Relaxed structures from a DFT study of gaseous GeCl2(PMe3); name: dichloro(trimethylphosphine)germanium

They can include metastable forms and fragments. An ion may have rearranged or come apart. Learned potentials proposed many of the starting structures.

The neutral form of GeCl2(PMe3) (3 C, 2 Cl, 1 Ge, 9 H and 1 P atoms, singlet), relaxed in ωB97X-D3(BJ):
16
pbc="F F F"
Ge -2.568 -0.201 -0.28
Cl -2.49 -0.951 1.851
Cl -2.54 2.029 0.088
C 0.6 -1.738 -0.078
P -0.144 -0.09 -0.148
C 0.484 0.802 1.289
C 0.566 0.731 -1.596
H 0.316 -2.308 -0.976
H 0.203 -2.258 0.806
H 1.696 -1.682 -0.013
H 0.089 1.826 1.264
H 0.111 0.307 2.196
H 1.584 0.817 1.287
H 0.147 1.747 -1.655
H 1.662 0.786 -1.529
H 0.282 0.183 -2.506

The cation of GeCl2(PMe3) (3 C, 2 Cl, 1 Ge, 9 H and 1 P atoms, charge +1, doublet), relaxed in ωB97X-D3(BJ):
16
pbc="F F F"
Ge -2.111 -0.399 0.975
Cl -1.509 -1.287 2.807
Cl -2.759 1.601 1.273
C 0.718 -1.679 -0.391
P -0.054 -0.084 -0.114
C 0.986 0.923 0.947
C -0.334 0.759 -1.672
H 0.09 -2.291 -1.054
H 0.843 -2.196 0.572
H 1.705 -1.533 -0.857
H 0.498 1.891 1.128
H 1.138 0.408 1.907
H 1.959 1.086 0.457
H -0.844 1.715 -1.484
H 0.632 0.952 -2.164
H -0.958 0.136 -2.329

The anion of GeCl2(PMe3) (3 C, 2 Cl, 1 Ge, 9 H and 1 P atoms, charge -1, doublet), relaxed in ωB97X-D3(BJ):
16
pbc="F F F"
Ge -2.548 -0.548 -0.632
Cl -2.048 -2.96 -0.183
Cl -2.237 2.264 -0.888
C 0.782 -1.487 0.392
P -0.253 -0.061 -0.063
C -0.033 1.047 1.362
C 0.719 0.715 -1.39
H 0.796 -2.206 -0.438
H 0.334 -2.002 1.253
H 1.805 -1.155 0.632
H -0.584 1.974 1.15
H -0.465 0.564 2.25
H 1.035 1.257 1.537
H 0.194 1.631 -1.694
H 1.741 0.944 -1.047
H 0.762 0.022 -2.243

The neutral form of GeCl(PMe3) (3 C, 1 Cl, 1 Ge, 9 H and 1 P atoms, doublet), relaxed in ωB97X-D3(BJ):
15
pbc="F F F"
Ge 0.065 -2.487 -1.157
Cl -0.726 -1.328 -2.95
C 1.102 0.873 -0.829
P 0.052 -0.379 -0.046
C -1.584 0.394 0.054
C 0.635 -0.485 1.669
H 0.787 0.975 -1.877
H 2.146 0.532 -0.81
H 1.018 1.844 -0.315
H -1.983 0.481 -0.967
H -2.254 -0.254 0.636
H -1.529 1.389 0.521
H 1.661 -0.879 1.681
H -0.01 -1.177 2.231
H 0.619 0.501 2.158

The cation of GeCl(PMe3) (3 C, 1 Cl, 1 Ge, 9 H and 1 P atoms, charge +1, singlet), relaxed in ωB97X-D3(BJ):
15
pbc="F F F"
Ge -1.083 1.424 2.054
Cl 0.569 0.712 3.223
C -0.132 -1.574 0.502
P -0.214 0.186 0.124
C -1.245 0.397 -1.339
C 1.45 0.749 -0.278
H -1.138 -1.964 0.714
H 0.51 -1.731 1.38
H 0.288 -2.115 -0.36
H -0.826 -0.171 -2.183
H -1.294 1.461 -1.614
H -2.264 0.036 -1.136
H 1.841 0.165 -1.125
H 1.434 1.814 -0.554
H 2.105 0.611 0.594

The anion of GeCl(PMe3) (3 C, 1 Cl, 1 Ge, 9 H and 1 P atoms, charge -1, singlet), relaxed in ωB97X-D3(BJ):
15
pbc="F F F"
Ge 0.268 -2.683 -0.512
Cl -0.516 -1.948 -2.693
C 1.078 0.758 -0.923
P 0.076 -0.47 0.007
C -1.571 0.338 -0.102
C 0.559 -0.132 1.739
H 0.864 0.603 -1.991
H 2.141 0.533 -0.751
H 0.855 1.802 -0.641
H -1.951 0.155 -1.118
H -2.245 -0.16 0.61
H -1.535 1.424 0.097
H 1.604 -0.44 1.888
H -0.083 -0.718 2.412
H 0.456 0.939 1.977
